Relaxed structures: P4/mbm Nb3B2(100) on I41md TaP(101)

2 cells of Nb3B2(100) on 2 of TaP(101), with [001] along [010]; the film is strained by +0.9% and −4.6% in the plane and +0.7% along its normal. The learned potential PET-MAD placed the film on the substrate, for up to three pairs of terminations. DFT then relaxed up to 6 Å on each side of the interface, with the rest of the substrate held and the rest of the film rigid, and the same atoms of each slab alone.

The interface (16 B, 24 Nb, 16 P and 16 Ta atoms), relaxed in r2SCAN+rVV10:
72
Lattice="3.3177 0 0 0 11.8246 0 0 0 38.4" pbc="T T F"
P 1.647 1.774 6.976
P 3.305 7.686 6.976
Ta 0.001 5.642 8.209
Ta 1.659 11.554 8.209
Ta 0 2.275 8.831
Ta 1.659 8.188 8.831
P 1.659 4.146 9.31
P 0 10.058 9.31
P 1.658 0.973 10.242
P 3.317 6.885 10.242
Ta 0.001 4.569 11.239
Ta 1.66 10.481 11.239
Ta 0.001 1.401 12.058
Ta 1.659 7.313 12.058
P 1.659 3.214 12.569
P 0 9.126 12.569
P 1.659 0.025 13.365
P 0 5.937 13.365
Ta 0 3.646 14.36
Ta 1.659 9.577 14.5
Ta 1.659 6.402 15.217
Ta 0 0.367 15.271
P 1.659 2.211 15.57
P 0 8.2 15.825
P 0 5.012 16.481
P 1.659 10.909 16.781
Ta 0 2.729 17.315
Ta 1.659 8.52 17.716
Ta 1.659 5.157 18.397
P 1.659 1.667 18.749
Ta 0 11.514 18.784
P 0 6.939 18.865
Nb 0.001 3.112 20.195
Nb 0.001 9.062 20.211
B 1.659 10.662 20.53
B 1.659 4.678 20.689
Nb 1.659 7.011 20.937
Nb 1.659 1.113 21.179
B 1.659 9.358 21.84
B 1.659 3.446 21.928
Nb 0.001 5.168 22.345
Nb 0.001 11.101 22.299
Nb 0.001 2.195 23.227
Nb 0.001 8.093 23.169
B 1.659 0.516 23.646
B 1.659 6.436 23.618
Nb 1.659 4.104 24.326
Nb 1.659 10.001 24.297
B 1.659 7.684 24.927
B 1.659 1.764 24.962
Nb 0.001 0.074 25.417
Nb 0.001 5.987 25.417
Nb 0.001 3.027 26.32
Nb 0.001 8.94 26.32
B 1.659 4.723 26.766
B 1.659 10.635 26.766
Nb 1.659 1.127 27.413
Nb 1.659 7.039 27.413
B 1.658 3.461 28.071
B 1.658 9.373 28.071
Nb 0.001 5.146 28.53
Nb 0.001 11.058 28.53
Nb 0 2.194 29.373
Nb 0 8.107 29.373
B 1.66 0.429 29.804
B 1.66 6.342 29.804
Nb 1.66 4.071 30.699
Nb 1.66 9.983 30.699
B 1.658 1.696 30.986
B 1.658 7.609 30.986
Nb 0 0.248 31.494
Nb 0 6.161 31.494

The slab of I41md TaP(101) alone (16 P and 16 Ta atoms), relaxed in r2SCAN+rVV10:
32
Lattice="3.3177 0 0 0 11.8246 0 0 0 25.6" pbc="T T F"
P 1.647 1.774 6.818
P 3.305 7.686 6.818
Ta 0.001 5.642 8.051
Ta 1.659 11.554 8.051
Ta 0 2.275 8.673
Ta 1.659 8.188 8.673
P 1.659 4.146 9.152
P 0 10.058 9.152
P 1.658 0.973 10.084
P 3.317 6.885 10.084
Ta 0.001 4.569 11.08
Ta 1.66 10.481 11.08
Ta 0.001 1.401 11.9
Ta 1.659 7.313 11.9
P 1.659 3.214 12.411
P 0 9.126 12.411
P 1.659 0.025 13.207
P 0 5.937 13.207
Ta 0 3.654 14.282
Ta 1.659 9.566 14.282
Ta 0 0.459 15.082
Ta 1.659 6.371 15.082
P 1.659 2.287 15.612
P 0 8.199 15.612
P 0 4.992 16.399
P 1.659 10.904 16.399
Ta 0 2.718 17.474
Ta 1.659 8.631 17.474
Ta 1.659 5.497 18.15
Ta 0 11.409 18.15
P 1.659 1.327 18.735
P 0 7.239 18.735

The strained slab of P4/mbm Nb3B2(100) alone (16 B and 24 Nb atoms), relaxed in r2SCAN+rVV10:
40
Lattice="3.3177 0 0 0 11.8246 0 0 0 25.6" pbc="T T F"
Nb 0.003 3.196 7.166
Nb 0.003 9.109 7.166
B 1.661 4.624 7.645
B 1.661 10.536 7.645
Nb 1.661 1.079 7.955
Nb 1.661 6.991 7.955
B 1.661 3.358 8.845
B 1.661 9.27 8.845
Nb 0.003 5.182 9.259
Nb 0.003 11.094 9.259
Nb 0.003 2.177 10.12
Nb 0.003 8.09 10.12
B 1.661 0.519 10.56
B 1.661 6.432 10.56
Nb 1.661 4.095 11.239
Nb 1.661 10.008 11.239
B 1.661 1.766 11.876
B 1.661 7.678 11.876
Nb 0.003 0.071 12.35
Nb 0.003 5.983 12.35
Nb 0.003 3.024 13.253
Nb 0.003 8.936 13.253
B 1.661 4.719 13.699
B 1.661 10.632 13.699
Nb 1.661 1.124 14.346
Nb 1.661 7.036 14.346
B 1.66 3.458 15.004
B 1.66 9.37 15.004
Nb 0.003 5.143 15.463
Nb 0.003 11.055 15.463
Nb 0.002 2.191 16.306
Nb 0.002 8.104 16.306
B 1.662 0.426 16.737
B 1.662 6.339 16.737
Nb 1.662 4.068 17.632
Nb 1.662 9.98 17.632
B 1.66 1.693 17.919
B 1.66 7.605 17.919
Nb 0.002 0.245 18.427
Nb 0.002 6.157 18.427

The interface (16 B, 24 Nb, 16 P and 16 Ta atoms), relaxed in r2SCAN+rVV10:
72
Lattice="3.3177 0 0 0 11.8246 0 0 0 38.4" pbc="T T F"
P 1.647 1.774 6.922
P 3.305 7.686 6.922
Ta 0.001 5.642 8.155
Ta 1.659 11.554 8.155
Ta 0 2.275 8.777
Ta 1.659 8.188 8.777
P 1.659 4.146 9.256
P 0 10.058 9.256
P 1.658 0.973 10.188
P 3.317 6.885 10.188
Ta 0.001 4.569 11.184
Ta 1.66 10.481 11.184
Ta 0.001 1.401 12.004
Ta 1.659 7.313 12.004
P 1.659 3.214 12.515
P 0 9.126 12.515
P 1.659 0.025 13.311
P 0 5.937 13.311
Ta 1.659 9.576 14.325
Ta 0 3.651 14.43
Ta 0 0.476 15.204
Ta 1.659 6.298 15.162
P 0 8.131 15.507
P 1.659 2.287 15.803
P 1.659 10.932 16.512
P 0 4.999 16.63
Ta 1.659 8.624 17.256
Ta 0 2.657 17.732
Ta 1.659 5.651 18.461
Ta 0 11.052 18.592
P 0 7.529 18.694
P 1.659 1.03 19.01
Nb 1.658 3.372 19.955
Nb 1.659 8.983 19.979
B 1.659 11.287 20.561
B 1.659 5.373 20.902
Nb 0 1.242 21.019
Nb 0 7.009 21.153
Nb 0 10.077 21.952
Nb 0 4.111 22.12
B 1.659 2.438 22.43
B 1.659 8.339 22.436
Nb 1.659 0.131 23.055
Nb 1.659 6.034 23.192
B 1.659 9.622 23.742
B 1.659 3.669 23.813
Nb 0 1.978 24.225
Nb 0 7.935 24.233
Nb 0 10.87 25.122
Nb 0 4.95 25.159
B 1.659 0.735 25.593
B 1.659 6.647 25.593
Nb 1.659 3.061 26.252
Nb 1.659 8.974 26.252
B 1.658 5.383 26.877
B 1.658 11.296 26.877
Nb 3.317 1.185 27.36
Nb 3.317 7.098 27.36
Nb 0 4.116 28.237
Nb 0 10.028 28.237
B 1.658 2.435 28.718
B 1.658 8.348 28.718
Nb 1.658 0.105 29.327
Nb 1.658 6.018 29.327
B 1.657 3.705 29.983
B 1.657 9.617 29.983
Nb 0 2.036 30.504
Nb 0 7.948 30.504
Nb 3.317 4.969 31.334
Nb 3.317 10.882 31.334
B 1.654 0.611 31.553
B 1.654 6.524 31.553

The strained slab of P4/mbm Nb3B2(100) alone (16 B and 24 Nb atoms), relaxed in r2SCAN+rVV10:
40
Lattice="3.3177 0 0 0 11.8246 0 0 0 25.6" pbc="T T F"
Nb 1.658 3.253 7.015
Nb 1.659 9.164 7.015
B 1.659 5.363 7.853
B 1.659 11.276 7.853
Nb 0 1.155 8.071
Nb 0 7.068 8.072
Nb 0 4.115 9.025
Nb 0 10.028 9.025
B 1.659 2.428 9.382
B 1.659 8.341 9.382
Nb 1.659 0.145 10.131
Nb 1.659 6.057 10.131
B 1.659 3.69 10.778
B 1.659 9.602 10.778
Nb 0 2.005 11.222
Nb 0 7.918 11.222
Nb 0 4.956 12.132
Nb 0 10.868 12.132
B 1.659 0.741 12.588
B 1.659 6.654 12.588
Nb 1.659 3.068 13.247
Nb 1.659 8.98 13.247
B 1.658 5.39 13.872
B 1.658 11.302 13.872
Nb 3.317 1.192 14.355
Nb 3.317 7.104 14.355
Nb 0 4.123 15.232
Nb 0 10.035 15.232
B 1.658 2.442 15.713
B 1.658 8.354 15.713
Nb 1.658 0.112 16.322
Nb 1.658 6.024 16.322
B 1.657 3.712 16.978
B 1.657 9.624 16.978
Nb 0 2.042 17.499
Nb 0 7.955 17.499
Nb 3.317 4.976 18.329
Nb 3.317 10.888 18.329
B 1.654 0.618 18.548
B 1.654 6.53 18.548

The interface (16 B, 24 Nb, 16 P and 16 Ta atoms), relaxed in r2SCAN+rVV10:
72
Lattice="3.3177 0 0 0 11.8246 0 0 0 38.4" pbc="T T F"
P 1.647 1.774 6.817
P 3.305 7.686 6.817
Ta 0.001 5.642 8.05
Ta 1.659 11.554 8.05
Ta 0 2.275 8.672
Ta 1.659 8.188 8.672
P 1.659 4.146 9.151
P 0 10.058 9.151
P 1.658 0.973 10.083
P 3.317 6.885 10.083
Ta 0.001 4.569 11.079
Ta 1.66 10.481 11.079
Ta 0.001 1.401 11.899
Ta 1.659 7.313 11.899
P 1.659 3.214 12.41
P 0 9.126 12.41
P 1.659 0.025 13.206
P 0 5.937 13.206
Ta 0 3.652 14.219
Ta 1.659 9.569 14.333
Ta 0 0.43 15.066
Ta 1.659 6.408 15.065
P 1.659 2.256 15.485
P 0 8.22 15.724
P 0 5.003 16.345
P 1.659 10.937 16.478
Ta 0 2.722 17.263
Ta 1.659 8.699 17.65
Ta 1.659 5.234 18.241
Ta 0 11.434 18.351
P 1.659 1.571 18.717
P 0 7.058 18.721
B 1.659 10.454 19.812
Nb 0 2.91 20.255
B 1.659 4.563 20.287
Nb 0 8.898 20.304
Nb 0 5.993 21.114
Nb 0.001 0.086 21.273
B 1.659 7.679 21.726
B 1.659 1.734 21.769
Nb 1.659 9.993 22.303
Nb 1.659 4.029 22.433
B 1.659 6.391 22.95
B 1.659 0.455 22.992
Nb 0 8.078 23.435
Nb 0 2.156 23.481
Nb 0.001 5.161 24.341
Nb 0 11.032 24.355
B 1.659 3.438 24.839
B 1.659 9.339 24.806
Nb 1.66 1.093 25.48
Nb 1.66 7.005 25.48
B 1.658 4.676 26.137
B 1.658 10.588 26.137
Nb 0 2.985 26.569
Nb 0 8.897 26.569
Nb 0 0.026 27.486
Nb 0 5.938 27.486
B 1.659 1.71 27.908
B 1.659 7.622 27.908
Nb 1.659 4.058 28.588
Nb 1.659 9.97 28.588
B 1.658 0.436 29.278
B 1.658 6.348 29.278
Nb 0.002 2.113 29.661
Nb 0.002 8.026 29.661
Nb 0.002 5.075 30.585
Nb 0.002 10.987 30.585
B 1.66 3.322 30.824
B 1.66 9.235 30.824
Nb 1.657 1.224 31.665
Nb 1.657 7.136 31.665

The strained slab of P4/mbm Nb3B2(100) alone (16 B and 24 Nb atoms), relaxed in r2SCAN+rVV10:
40
Lattice="3.3177 0 0 0 11.8246 0 0 0 25.6" pbc="T T F"
B 1.659 4.613 7.046
B 1.659 10.525 7.046
Nb 0.001 3.056 7.26
Nb 0.001 8.969 7.26
Nb 0.001 0.098 8.053
Nb 0.001 6.01 8.053
B 1.659 1.799 8.58
B 1.659 7.711 8.58
Nb 1.659 4.086 9.275
Nb 1.659 9.998 9.275
B 1.659 0.497 9.818
B 1.659 6.409 9.818
Nb 0.001 2.163 10.333
Nb 0.001 8.075 10.333
Nb 0.001 5.166 11.231
Nb 0.001 11.079 11.231
B 1.659 3.448 11.702
B 1.659 9.361 11.702
Nb 1.66 1.114 12.36
Nb 1.66 7.026 12.36
B 1.659 4.697 13.018
B 1.659 10.609 13.018
Nb 0 3.006 13.45
Nb 0 8.918 13.45
Nb 0.001 0.047 14.366
Nb 0.001 5.959 14.366
B 1.659 1.731 14.788
B 1.659 7.643 14.788
Nb 1.659 4.079 15.469
Nb 1.659 9.992 15.469
B 1.659 0.457 16.158
B 1.659 6.369 16.158
Nb 0.003 2.135 16.541
Nb 0.003 8.047 16.541
Nb 0.003 5.096 17.465
Nb 0.003 11.008 17.465
B 1.66 3.343 17.705
B 1.66 9.256 17.705
Nb 1.657 1.245 18.546
Nb 1.657 7.157 18.546
